Relaxed crystal structures

BaTiSe3 (Pnma), relaxed in r2SCAN:
{"group": "Pnma", "cell": {"a": 9.02, "b": 3.915, "c": 14.747}, "sites": [["Ti", "4c", 0.1603, 0.25, 0.0596], ["Ba", "4c", 0.9378, 0.25, 0.672], ["Se", "4c", 0.177, 0.25, 0.4961], ["Se", "4c", 0.277, 0.25, 0.2086], ["Se", "4c", 0.5202, 0.25, 0.6008]]}

Ca2P2Se6 (P21/c), relaxed in r2SCAN:
{"group": "P2_1/n", "cell": {"a": 9.707, "b": 7.572, "c": 6.897, "beta": 92.05}, "sites": [["Ca", "4e", 0.2471, 0.3846, 0.9612], ["P", "4e", 0.0636, 0.3935, 0.4347], ["Se", "4e", 0.2628, 0.5126, 0.3752], ["Se", "4e", 0.9491, 0.2988, 0.1757], ["Se", "4e", 0.0649, 0.1897, 0.6595]]}

AlTiSe3 (Pnma), relaxed in r2SCAN:
{"group": "Pnma", "cell": {"a": 10.467, "b": 3.759, "c": 12.6}, "sites": [["Al", "4c", 0.2108, 0.25, 0.2121], ["Ti", "4c", 0.4203, 0.25, 0.9039], ["Se", "4c", 0.253, 0.25, 0.3959], ["Se", "4c", 0.4064, 0.25, 0.1068], ["Se", "4c", 0.4212, 0.25, 0.68]]}

AlZrSe3 (P21/c), relaxed in r2SCAN:
{"group": "P2_1/c", "cell": {"a": 3.798, "b": 13.087, "c": 10.749, "beta": 89.92}, "sites": [["Al", "4e", 0.2376, 0.2157, 0.2108], ["Zr", "4e", 0.2669, 0.9043, 0.422], ["Se", "4e", 0.2371, 0.3918, 0.2598], ["Se", "4e", 0.2393, 0.1085, 0.3966], ["Se", "4e", 0.2619, 0.6838, 0.4182]]}

MnZrSe3 (Fddd), relaxed in r2SCAN:
{"group": "Fddd", "origin": 1, "cell": {"a": 10.995, "b": 7.683, "c": 22.773}, "sites": [["Zr", "16g", 0, 0, 0.0836], ["Mn", "16g", 0, 0, 0.2471], ["Se", "16f", 0, 0.2464, 0], ["Se", "32h", 0.0049, 0.2507, 0.1672]]}
